Relaxed surfaces of Cs2BaGa4Zn4Sb8O32 (P2)

Miller indices refer to the conventional cell with roughly a = 10.2 Å, b = 6.2 Å, c = 10.3 Å, beta = 90.2°. A slab's termination, or an adsorbate's site, needn't be the most stable one. Unless it was free, the lattice is the bulk crystal's, which may come from another functional.

A (12-1) slab (4 Ba, 8 Cs, 16 Ga, 128 O, 32 Sb and 16 Zn atoms), relaxed in r2SCAN with the first 99 atoms held:
204
Lattice="14.4492 0 0 -0.0745 15.7479 0 0 0 30.3562" pbc="T T F"
O 2.613 6.608 12.506
O 9.925 14.426 12.544
Sb 3.474 2.415 12.625
Sb 10.706 10.301 12.616
O 7.58 6.166 12.708
O 0.346 14.011 12.7
O 5.151 13.967 12.737
O 12.336 5.949 12.786
O 9.795 1.468 12.898
O 4.654 0.917 13.137
Ga 1.349 5.235 13.102
Cs 7.187 9.108 13.113
O 2.512 9.443 13.127
Zn 8.616 13.026 13.144
Zn 12.946 13.08 13.121
Ga 5.838 5.119 13.153
O 11.863 8.889 13.367
O 9.3 4.4 13.456
O 1.962 12.139 13.527
O 6.766 12.082 13.534
Sb 10.976 0.07 13.639
O 14.057 4.194 13.561
Sb 3.669 7.928 13.642
O 4.575 3.744 13.745
O 11.637 11.685 13.73
O 2.693 14.921 13.927
Zn 10.793 3.194 13.981
Ga 3.492 10.988 14.022
O 5.01 6.605 14.116
O 0.307 6.701 14.103
O 9.94 7.121 14.081
O 7.491 14.608 14.224
O 12.191 14.538 14.291
O 2.624 2.19 14.435
O 9.728 10.071 14.41
Sb 8.5 5.896 14.526
Sb 1.223 13.805 14.496
Cs 7.225 1.857 14.554
Sb 13.136 5.704 14.609
Ba -0.037 9.732 14.556
Sb 5.889 13.532 14.614
O 11.826 1.542 14.716
O 4.647 9.393 14.703
O 2.178 4.92 14.845
O 6.881 4.844 14.906
O 4.42 12.353 15.037
O 14.071 12.783 15.013
O 9.371 12.88 15.007
Zn 3.656 0.523 15.136
Ga 10.883 8.482 15.106
O 11.696 4.54 15.197
O 2.738 7.792 15.413
O 9.8 15.723 15.375
Sb 3.518 3.668 15.484
Sb 10.661 11.529 15.494
O 12.413 7.333 15.605
O 7.608 7.377 15.569
O 0.318 15.28 15.577
O 5.074 15.063 15.655
O 2.533 10.583 15.767
Cs 0 2.474 15.981
O 9.774 2.809 15.996
Zn 1.428 6.393 16.012
Zn 5.759 6.446 15.989
O 11.841 10.031 16.005
Ga 13.026 14.233 16.021
Ga 8.536 14.35 15.971
O 4.675 2.255 16.235
O 2.038 13.514 16.325
O 14.028 5.449 16.403
O 9.224 5.505 16.396
O 6.795 13.309 16.429
Sb 10.931 1.294 16.51
Sb 3.714 9.184 16.508
O 4.449 5.051 16.598
O 11.762 12.859 16.613
O 9.954 8.287 16.795
Zn 3.531 12.308 16.849
O 2.753 0.488 16.95
Ga 10.754 4.355 16.89
O 7.569 0.068 16.971
O 12.197 15.719 16.985
O 0.303 7.974 17.092
O 5.004 7.904 17.159
O 2.54 3.437 17.279
O 9.811 11.304 17.304
Ba 7.225 3.098 17.424
Sb 8.485 7.171 17.365
Cs -0.037 10.971 17.422
Sb 1.239 15.01 17.395
Sb 13.151 6.899 17.483
Sb 5.874 14.818 17.478
O 11.909 2.76 17.572
O 4.564 10.657 17.584
O 9.365 14.034 17.713
O 14.068 13.958 17.775
O 11.682 5.719 17.906
O 6.884 6.15 17.881
O 2.183 6.247 17.876
O 2.001 11.624 7.266
O 2.948 15.408 8.669
Sb 1.104 11.648 8.826
O 2.195 2.426 9.139
O 13.844 10.846 9.057
Cs 0.104 7.632 9.275
Zn 3.982 14.023 9.547
O 2.613 5.525 9.659
Cs 14.336 0.459 9.812
Sb 3.422 1.156 9.79
O 2.937 8.318 9.92
O 5.111 12.564 9.921
O 0.589 13.209 9.853
O 7.341 4.948 9.951
O 10.014 0.5 10.149
Zn 1.52 3.988 10.206
O 13.993 3.36 10.343
Zn 5.81 4.006 10.496
O 2.093 11.161 10.478
O 4.749 15.674 10.549
Ga 13 11.525 10.589
O 9.142 3.06 10.689
O 4.476 2.618 10.812
Sb 3.562 6.719 10.774
Sb 10.884 14.606 10.822
O 11.745 10.367 10.987
O 10.006 5.845 11.079
O 12.359 13.276 11.091
Ga 10.501 2.009 11.241
Zn 3.412 9.763 11.177
O 7.445 13.432 11.312
O 2.842 13.8 11.278
Ba 7.336 0.225 11.406
O 4.927 5.497 11.397
O 0.317 5.589 11.445
Sb 8.503 4.719 11.514
O 2.534 0.936 11.583
Sb 5.836 12.459 11.677
Sb 1.343 12.659 11.654
Sb 13.251 4.394 11.759
O 9.769 8.767 11.816
O 11.974 0.211 11.872
O 4.578 8.168 11.901
O 14.223 11.516 12.011
O 11.744 3.197 12.063
O 2.168 3.742 12.138
O 9.362 11.562 12.081
O 6.843 3.702 12.209
Zn 10.731 7.173 12.268
O 4.499 11.117 12.263
Ga 3.67 15.159 12.303
Ga 3.704 1.873 17.849
Zn 10.926 9.716 17.892
O 4.471 13.611 17.984
O 9.929 1.184 18.239
O 2.686 8.979 18.219
Sb 10.755 12.832 18.331
O 0.459 0.671 18.391
Sb 3.595 4.945 18.353
O 12.447 8.55 18.421
O 5.054 0.617 18.482
O 9.76 3.927 18.628
Ga 1.322 7.767 18.693
Zn 8.642 15.499 18.737
Zn 13.094 0.235 18.76
Ga 5.722 7.593 18.849
O 7.714 8.41 18.845
O 12.01 11.415 18.931
O 4.3 3.271 19.079
O 9.471 6.605 19.076
Cs 7.266 11.448 19.109
O 1.994 14.125 19.107
O 13.857 6.544 19.304
O 6.722 14.545 19.272
Sb 3.713 10.41 19.426
O 11.785 14.19 19.405
Sb 10.91 2.555 19.522
O 4.624 6.12 19.458
O 2.005 11.182 19.618
O 7.238 1.539 19.698
Zn 11.097 5.508 19.728
Ga 3.675 13.641 19.682
O 4.984 9.052 19.922
O 10.073 9.791 19.93
O 12.069 1.12 20.071
O 9.903 12.569 20.148
Sb 13.103 8.186 20.246
O 0.56 8.627 20.153
O 4.463 12.019 20.217
Ba -0.03 12.858 20.246
Sb 5.935 0.208 20.338
Sb 9.362 8.066 20.328
O 11.837 3.964 20.428
O 9.166 15.227 20.614
O 11.383 7.289 20.732
Ga 11.42 11.022 20.68
O 4.314 14.983 20.836
O 9.614 2.425 21.054
Ga 8.474 1.072 21.157
Cs 7.547 4.759 21.188
O 12.714 9.77 21.21
Sb 10.824 14.094 21.178
O 12.025 12.44 21.684
O 8.433 7.569 21.806
O 6.881 0.474 21.998

A (021) slab (4 Ba, 8 Cs, 16 Ga, 128 O, 32 Sb and 16 Zn atoms), relaxed in r2SCAN with the first 90 atoms held:
204
Lattice="10.2453 0 0 -0.0076 21.322 0 0 0 30.5905" pbc="T T F"
O 2.066 8.744 12.427
O 9.877 13.943 12.478
O 7.206 13.97 12.452
O 8.139 0.999 13.302
Ga 3.583 1.109 13.349
O 3.042 6.422 13.277
O 0.354 6.476 13.266
Zn 3.614 11.684 13.317
O 8.172 11.657 13.321
O 5.6 11.801 13.349
O 6.727 17.506 13.346
O 5.55 1.291 13.408
Sb 8.66 6.496 13.366
O 0.357 17.069 13.437
O 3.028 17.061 13.4
Sb 8.677 17.196 13.382
O 1.54 1.507 13.463
O 1.607 12.207 13.497
O 6.715 6.758 13.581
Zn 8.729 2.933 13.912
Sb 3.402 8.251 13.91
Ga 8.604 13.605 13.91
Sb 3.357 18.935 13.903
O 1.658 3.977 14.237
O 1.79 14.681 14.237
O 6.714 20.066 14.166
O 6.733 9.36 14.331
Cs -0.004 9.75 14.346
Ba 5.121 4.417 14.354
Cs 5.117 15.078 14.352
O 3.516 20.797 14.39
O 8.584 4.846 14.504
O 8.444 15.472 14.48
O 3.505 10.081 14.552
Sb 6.881 0.559 14.806
Zn 1.512 5.893 14.82
Sb 6.835 11.236 14.825
Ga 1.63 16.547 14.812
O 3.511 2.054 15.146
O 8.701 7.325 15.247
Sb 1.561 2.291 15.35
O 4.691 7.535 15.323
O 7.196 13.105 15.326
O 9.883 13.066 15.286
O 8.627 17.935 15.253
O 7.21 2.393 15.44
Ga 6.659 7.719 15.376
O 2.103 7.837 15.398
O 3.523 12.656 15.389
Sb 1.578 12.994 15.358
O 4.634 18.354 15.359
O 2.062 18.489 15.415
Zn 6.62 18.469 15.397
O 9.881 2.366 15.466
Zn 3.618 0.107 16.305
O 8.176 0.08 16.309
O 5.603 0.224 16.337
O 6.731 5.929 16.334
O 8.135 10.743 16.289
Ga 3.579 10.853 16.337
O 0.351 16.221 16.254
O 3.038 16.167 16.264
O 0.361 5.492 16.425
O 3.031 5.484 16.387
Sb 8.681 5.619 16.37
O 5.546 11.036 16.396
Sb 8.656 16.24 16.354
O 1.611 0.63 16.485
O 1.536 11.252 16.451
O 6.711 16.503 16.569
Ga 8.608 2.028 16.897
Sb 3.36 7.358 16.89
Zn 8.725 12.678 16.9
Sb 3.398 17.996 16.897
O 1.794 3.103 17.225
O 6.718 8.489 17.154
O 1.654 13.722 17.225
Cs 5.121 3.501 17.34
Ba 5.117 14.161 17.342
O 6.729 19.104 17.319
Cs -0.008 19.495 17.333
O 3.52 9.22 17.378
O 8.448 3.895 17.468
O 8.58 14.591 17.492
O 3.501 19.826 17.54
Ga 1.634 4.969 17.799
Sb 6.877 10.304 17.794
Zn 1.508 15.638 17.807
Sb 6.832 20.98 17.813
O 3.507 11.799 18.134
O 6.724 1.841 7.276
Sb 7.078 2.358 8.961
O 8.245 19.531 9.123
O 4.581 20.222 9.38
O 7.827 4.032 9.455
Zn 6.414 19.875 9.498
O 3.46 10.613 10.208
O 0.221 18.031 10.209
O 8.125 1.463 10.312
O 5.577 2.047 10.253
O 2.681 7.305 10.317
O 3.08 18.003 10.336
O 8.143 12.813 10.354
Sb 8.616 18.161 10.41
O 5.344 12.869 10.451
Zn 3.653 1.943 10.555
O 1.8 2.256 10.565
Cs 5.561 5.806 10.642
O 1.807 12.839 10.589
Ga 3.597 12.502 10.67
O 6.629 18.142 10.656
Sb 3.605 19.729 10.935
Sb 3.302 8.951 10.973
O 6.618 10.351 11.137
Zn 8.605 14.474 11.096
Ba 4.599 16.16 11.102
Cs 0.155 21.231 11.129
Ga 8.551 3.963 11.203
O 1.738 4.866 11.258
O 1.967 15.515 11.366
O 6.591 20.82 11.38
O 8.586 16.377 11.475
O 3.569 0.248 11.582
O 8.432 5.688 11.624
Sb 6.816 12.185 11.632
Zn 1.463 17.392 11.611
Sb 6.812 1.353 11.841
Ga 1.702 6.514 11.941
Sb 1.617 3.22 12.246
O 9.872 3.151 12.221
O 7.105 3.253 12.241
O 4.669 8.589 12.315
Sb 1.577 13.876 12.268
O 8.657 18.918 12.287
O 3.611 2.895 12.44
Zn 7.032 9.058 12.411
O 3.574 13.454 12.355
O 4.736 19.039 12.422
O 2.157 19.4 12.365
O 8.689 8.222 12.478
Ga 6.651 19.235 12.452
O 8.719 17.078 18.202
Ga 6.675 17.479 18.231
Sb 1.621 1.479 18.332
O 9.962 1.488 18.321
O 7.304 1.569 18.276
O 8.586 6.359 18.254
Sb 1.597 12.037 18.306
O 4.61 6.787 18.372
O 2.039 6.911 18.372
Zn 6.569 6.919 18.359
O 7.245 12.178 18.393
O 4.716 17.395 18.367
O 2.071 17.609 18.401
O 3.517 1.162 18.49
O 9.937 12.133 18.554
O 8.201 20.535 19.119
O 0.294 4.556 19.172
O 2.998 4.566 19.245
Ga 3.742 20.562 19.238
Sb 8.631 4.636 19.252
Zn 3.609 9.566 19.283
O 5.528 10.017 19.283
O 3.24 15.334 19.267
Sb 8.604 15.347 19.309
O 5.511 20.943 19.28
O 8.087 9.836 19.357
O 6.711 4.765 19.529
O 0.302 15.533 19.522
O 6.823 16.111 19.58
O 1.8 10.583 19.75
O 1.758 21.07 19.661
Zn 8.716 0.924 19.795
Sb 3.314 17.281 19.87
Sb 3.328 6.39 20.033
Ga 8.468 11.971 19.966
O 1.645 2.352 20.236
Cs 0.038 8.037 20.328
O 1.781 13.155 20.282
O 6.826 7.456 20.366
O 8.385 13.865 20.445
O 8.53 2.938 20.473
Ga 1.806 14.977 20.458
O 3.618 19.033 20.468
O 3.483 8.219 20.588
Ba 4.496 2.811 20.732
Zn 1.302 4.282 20.834
Sb 6.695 9.534 20.829
O 8.786 5.539 21.078
Ga 6.454 5.787 21.095
O 4.668 5.498 21.209
O 7.139 11.449 21.216
Sb 1.383 0.74 21.332
O 1.914 5.986 21.288
O 9.775 11.416 21.431
Sb 1.379 11.563 21.398
O 2.405 16.458 21.404
O 9.799 0.549 21.535
Cs 5.357 13.475 21.852
Sb 8.698 3.924 22.14
O 2.971 0.879 22.246
O 0.213 3.629 22.629
O 6.902 4.396 22.557
O 2.654 11.635 22.686

A (120) slab (4 Ba, 8 Cs, 16 Ga, 128 O, 32 Sb and 16 Zn atoms), relaxed in r2SCAN with the first 88 atoms held:
204
Lattice="10.1926 0 0 0.0076 21.4227 0 0 0 30.5788" pbc="T T F"
Sb 6.795 1.514 12.764
Ga 1.642 6.828 12.777
Sb 6.841 12.207 12.774
Zn 1.554 17.505 12.782
O 3.447 0.315 13.036
O 8.364 5.766 13.104
O 8.53 16.525 13.077
Ba 5.098 5.354 13.218
O 3.466 11.086 13.209
Cs 5.102 16.064 13.216
O 6.753 21.055 13.244
Cs 0.008 21.418 13.209
O 1.832 4.947 13.354
O 6.735 10.391 13.421
O 1.674 15.604 13.358
Ga 8.555 3.884 13.676
Sb 3.359 9.219 13.685
Zn 8.65 14.627 13.66
Sb 3.405 19.909 13.687
O 1.521 2.467 14.094
O 3.073 7.317 14.134
O 1.528 13.148 14.123
O 6.704 18.492 14.053
O 5.552 2.046 14.245
O 0.385 7.315 14.169
Sb 8.655 7.492 14.199
O 6.716 7.827 14.168
Ga 3.562 12.732 14.241
O 5.515 12.884 14.193
Sb 8.638 18.167 14.224
Zn 3.549 1.906 14.282
O 8.14 1.928 14.264
O 8.096 12.713 14.263
O 0.384 18.091 14.329
O 3.09 18.086 14.378
O 7.124 4.236 15.074
O 9.812 4.257 15.102
Sb 1.542 4.127 15.226
O 4.686 9.449 15.241
O 2.104 9.63 15.203
Ga 6.638 9.602 15.196
Sb 1.566 14.882 15.226
O 4.649 20.294 15.213
O 2.061 20.403 15.163
Zn 6.652 20.431 15.166
O 8.672 9.19 15.33
O 3.5 14.517 15.266
O 7.114 15.035 15.309
O 9.82 15.004 15.27
O 8.68 19.861 15.323
O 3.481 3.831 15.387
Sb 6.837 2.407 15.763
Zn 1.55 7.705 15.771
Sb 6.799 13.137 15.753
Ga 1.645 18.452 15.766
O 3.451 11.938 16.025
O 8.526 6.726 16.066
O 8.368 17.39 16.093
O 3.462 1.287 16.198
Cs 5.098 6.265 16.205
O 6.75 11.256 16.233
Cs 0.004 11.618 16.198
Ba 5.102 16.977 16.207
O 1.671 5.805 16.347
O 1.836 16.57 16.343
O 6.731 0.592 16.41
Zn 8.646 4.827 16.649
Sb 3.402 10.109 16.677
Ga 8.559 15.507 16.665
Sb 3.363 20.842 16.674
O 6.7 8.693 17.042
O 1.524 3.349 17.112
O 1.524 14.09 17.083
O 3.076 18.94 17.124
Ga 3.558 2.933 17.231
O 5.511 3.084 17.182
Sb 8.634 8.368 17.214
O 5.555 13.669 17.234
O 0.388 18.939 17.159
Sb 8.659 19.115 17.188
O 6.719 19.45 17.158
O 8.092 2.913 17.252
O 0.38 8.291 17.318
Zn 3.552 13.529 17.271
O 8.143 13.551 17.253
O 3.087 8.287 17.367
O 7.128 15.859 18.064
O 9.816 15.88 18.092
O 9.951 5.233 7.285
O 2.739 2.293 8.135
O 6.858 6.458 8.065
O 3.055 13.446 8.317
Sb 8.631 5.843 8.361
O 9.806 13.376 9.034
O 9.658 2.332 9.116
Sb 1.303 2.446 9.234
Sb 1.458 13.443 9.214
O 2.274 18.455 9.169
Cs 4.982 4.089 9.292
O 4.605 7.537 9.332
O 1.862 7.73 9.394
O 7.137 13.352 9.356
O 8.934 7.373 9.511
Ga 6.371 7.643 9.514
Sb 6.746 11.306 9.703
Zn 1.638 5.988 9.987
O 3.32 10.107 9.988
Ba 5.104 14.523 10.008
O 8.49 4.831 10.054
Ga 1.753 16.923 10.07
O 3.557 20.972 10.123
Cs 0.074 9.887 10.165
O 8.223 15.769 10.182
O 1.657 4.087 10.295
O 6.853 9.304 10.257
O 1.791 15.075 10.289
Sb 3.32 8.271 10.563
Ga 8.461 13.879 10.582
Sb 3.269 19.212 10.69
Zn 8.641 2.862 10.772
O 1.698 12.46 10.88
O 1.754 1.58 10.978
O 6.803 18.12 10.955
O 6.712 6.682 11.114
O 0.277 17.391 11.067
O 8.066 11.719 11.212
O 5.49 11.948 11.204
O 3.223 17.252 11.21
O 5.487 1.403 11.298
Sb 8.652 6.493 11.3
Zn 3.568 11.381 11.314
Sb 8.529 17.286 11.262
Ga 3.71 1.072 11.362
O 3.073 6.449 11.442
O 8.174 1.143 11.459
O 0.351 6.289 11.467
O 9.853 14.068 12.006
O 7.141 14.051 12.109
O 3.515 2.971 12.226
Sb 1.615 3.313 12.245
O 4.616 8.724 12.199
O 2.022 8.79 12.224
Zn 6.61 8.785 12.215
O 4.689 19.344 12.2
O 2.062 19.465 12.213
O 9.89 3.388 12.251
O 7.175 3.464 12.33
O 8.659 8.22 12.318
Sb 1.563 13.936 12.276
O 3.477 13.681 12.357
O 8.697 18.998 12.388
Ga 6.634 19.416 12.355
O 2.02 10.829 17.995
Zn 7.27 11.098 18.14
O 4.742 21.044 18.137
Ga 6.649 21.164 18.122
O 3.563 4.637 18.213
O 8.775 10.044 18.158
O 3.562 15.328 18.172
O 2.147 21.227 18.21
Sb 1.598 5.026 18.339
O 9.796 5.068 18.342
Sb 1.565 15.79 18.292
O 8.673 20.841 18.254
O 6.988 5.137 18.35
O 4.593 10.38 18.363
Ga 1.685 8.29 18.647
Sb 6.761 3.227 18.729
O 8.275 7.501 18.933
Sb 6.785 14.095 18.949
Zn 1.595 19.279 18.932
O 3.464 2.023 19.019
O 8.523 18.312 19.087
O 6.694 1.38 19.214
O 1.8 6.66 19.339
Ba 5.756 7.82 19.28
O 1.869 17.404 19.253
Cs 0.114 1.734 19.403
Ga 8.451 5.753 19.402
O 6.669 12.254 19.436
Sb 3.124 10.882 19.549
Zn 8.531 16.423 19.454
Sb 3.608 0.195 19.659
Ga 3.572 14.393 19.874
O 6.671 20.166 19.884
O 1.691 4.063 20.033
O 1.797 14.756 19.973
Zn 3.541 3.698 20.058
Sb 8.639 20.101 20.141
O 2.469 9.233 20.183
O 5.311 14.665 20.154
O 8.082 14.776 20.223
O 8.097 3.573 20.263
O 5.48 3.824 20.332
O 0.281 19.904 20.342
O 2.995 19.972 20.318
O 3.399 12.494 20.379
Cs 4.815 17.78 20.401
O 7.451 6.072 21.035
Zn 6.465 0.411 21.071
O 4.631 0.709 21.185
O 8.29 0.043 21.454
Sb 6.907 4.333 21.607
O 6.66 3.82 23.313

A (010) slab (2 Ba, 4 Cs, 8 Ga, 64 O, 16 Sb and 8 Zn atoms), relaxed in r2SCAN with the first 51 atoms held:
102
Lattice="10.1926 0 0 0.0038 10.2453 0 0 0 27.4219" pbc="T T F"
Zn 3.549 1.515 11.329
O 8.14 1.541 11.318
O 5.552 1.66 11.334
O 1.521 2.106 11.313
Ga 8.555 3.583 11.326
O 1.832 4.694 11.329
Ba 5.098 5.123 11.317
O 8.364 5.551 11.329
Ga 1.642 6.662 11.326
O 8.676 8.14 11.313
O 4.645 8.586 11.334
O 2.057 8.704 11.318
Zn 6.648 8.731 11.329
O 7.124 3.512 12.767
O 9.812 3.524 12.8
O 0.385 6.722 12.8
O 3.073 6.734 12.767
Sb 6.837 1.562 12.892
O 3.481 3.034 12.948
Sb 1.542 3.364 12.88
Sb 8.655 6.882 12.88
O 6.716 7.211 12.948
Sb 3.359 8.683 12.892
O 3.462 0.363 12.982
O 6.735 9.882 12.982
Ga 3.558 1.636 14.449
O 5.511 1.796 14.447
Zn 8.646 3.618 14.445
O 1.671 4.641 14.442
Cs 5.098 5.123 14.44
O 8.526 5.604 14.442
Zn 1.55 6.627 14.445
O 4.686 8.45 14.447
Ga 6.638 8.609 14.449
O 8.092 1.611 14.464
O 1.524 2.069 14.457
O 8.672 8.176 14.457
O 2.104 8.634 14.464
O 3.447 0.357 15.923
O 3.496 3.044 15.949
O 6.7 7.201 15.949
O 6.75 9.889 15.923
Cs 0 0 15.996
Sb 6.795 1.583 16.013
Sb 1.562 3.405 16.018
Sb 8.634 6.84 16.018
Sb 3.402 8.662 16.013
O 7.11 3.528 16.142
O 9.817 3.509 16.096
O 0.38 6.737 16.096
O 3.087 6.717 16.142
Cs 5.098 5.123 7.524
O 5.396 1.862 8.229
O 4.8 8.383 8.229
O 8.125 1.845 8.298
O 1.878 2.11 8.273
O 1.761 4.785 8.254
O 8.435 5.461 8.254
O 8.319 8.136 8.273
O 2.071 8.4 8.298
Zn 8.528 3.651 8.465
Zn 1.669 6.595 8.465
Ga 3.647 1.752 8.628
Ga 6.55 8.493 8.628
Cs 0 0 9.523
O 3.448 0.286 9.739
Sb 6.743 1.65 9.657
Sb 1.628 3.482 9.683
Sb 8.568 6.763 9.683
Sb 3.453 8.595 9.657
O 6.748 9.96 9.739
O 3.605 3.212 9.894
O 9.873 3.496 9.879
O 0.323 6.749 9.879
O 6.592 7.034 9.894
O 7.046 3.603 9.967
O 3.151 6.642 9.967
O 5.354 1.721 17.403
Ga 8.515 3.554 17.449
O 1.864 4.782 17.432
O 8.332 5.463 17.432
Ga 1.681 6.691 17.449
O 4.842 8.524 17.403
Zn 3.378 1.615 17.472
Zn 6.818 8.631 17.472
O 1.528 2.327 17.81
O 8.668 7.918 17.81
O 7.838 1.619 17.876
O 2.359 8.626 17.876
Sb 6.166 1.267 19.081
Sb 1.288 3.941 19.133
O 9.424 4.014 19.108
O 0.772 6.231 19.108
Sb 8.909 6.304 19.133
Sb 4.031 8.979 19.081
O 3.931 0.638 19.271
O 6.266 9.607 19.271
O 2.9 4.003 20.089
O 7.296 6.242 20.089
O 6.165 2.651 20.276
O 4.032 7.595 20.276
Ba 5.098 5.123 20.449

A (010) slab (2 Ba, 4 Cs, 8 Ga, 64 O, 16 Sb and 8 Zn atoms), relaxed in r2SCAN with the first 38 atoms held:
102
Lattice="10.1926 0 0 0.0038 10.2453 0 0 0 29.0624" pbc="T T F"
Zn 3.549 1.515 12.97
O 8.14 1.541 12.959
O 5.552 1.66 12.975
O 1.521 2.106 12.953
Ga 8.555 3.583 12.967
O 1.832 4.694 12.969
Ba 5.098 5.123 12.958
O 8.364 5.551 12.969
Ga 1.642 6.662 12.967
O 8.676 8.14 12.953
O 4.645 8.586 12.975
O 2.057 8.704 12.959
Zn 6.648 8.731 12.97
O 7.124 3.512 14.407
O 9.812 3.524 14.44
O 0.385 6.722 14.44
O 3.073 6.734 14.407
Sb 6.837 1.562 14.532
Sb 1.542 3.364 14.52
Sb 8.655 6.882 14.52
Sb 3.359 8.683 14.532
O 3.462 0.363 14.622
O 3.481 3.034 14.589
O 6.716 7.211 14.589
O 6.735 9.882 14.622
Ga 3.558 1.636 16.09
O 8.092 1.611 16.105
O 5.511 1.796 16.088
O 1.524 2.069 16.097
Zn 8.646 3.618 16.086
O 1.671 4.641 16.083
Cs 5.098 5.123 16.081
O 8.526 5.604 16.083
Zn 1.55 6.627 16.086
O 8.672 8.176 16.097
O 4.686 8.45 16.088
O 2.104 8.634 16.105
Ga 6.638 8.609 16.09
O 0.287 3.389 7.152
O 9.909 6.856 7.152
O 3.338 2.503 8.345
O 6.859 7.743 8.345
Sb 1.56 3.159 8.405
Sb 8.637 7.087 8.405
Cs 5.098 5.123 9.019
O 1.679 4.685 9.701
O 8.517 5.561 9.701
O 5.537 1.837 9.907
O 4.66 8.409 9.907
O 8.256 1.771 9.977
O 1.257 2.11 9.997
Zn 8.515 3.622 10.022
Zn 1.682 6.624 10.022
O 8.94 8.135 9.997
O 1.941 8.475 9.977
Ga 3.761 1.745 10.061
Ga 6.436 8.5 10.061
O 3.339 0.388 11.272
Sb 6.848 1.611 11.287
O 3.446 3.181 11.299
O 6.75 7.064 11.299
Sb 3.348 8.635 11.287
O 6.857 9.858 11.272
Cs 0 0 11.468
Sb 1.519 3.459 11.454
O 9.82 3.717 11.53
O 0.377 6.528 11.53
Sb 8.677 6.786 11.454
O 7.093 3.612 11.579
O 3.103 6.633 11.579
Cs 0 0 17.525
O 3.593 0.333 17.587
Sb 6.729 1.57 17.576
O 3.583 3.011 17.584
O 6.614 7.235 17.584
Sb 3.468 8.675 17.576
O 6.603 9.912 17.587
Sb 1.623 3.391 17.782
O 6.927 3.493 17.827
O 9.81 3.517 17.813
O 0.387 6.728 17.813
O 3.269 6.753 17.827
Sb 8.573 6.854 17.782
O 8.147 1.5 19.045
Ga 8.412 3.722 19.022
Ga 1.785 6.524 19.022
O 2.049 8.746 19.045
O 1.595 2.012 19.128
O 8.602 8.233 19.128
Zn 3.403 1.469 19.216
O 2.074 4.738 19.162
O 8.123 5.507 19.162
Zn 6.793 8.777 19.216
O 5.465 1.715 19.326
Ba 5.098 5.123 19.331
O 4.731 8.531 19.326
Sb 6.956 1.49 20.571
Sb 3.24 8.755 20.571
O 7.459 3.305 20.838
O 2.738 6.941 20.838
O 3.345 0.27 21.104
O 6.852 9.975 21.104
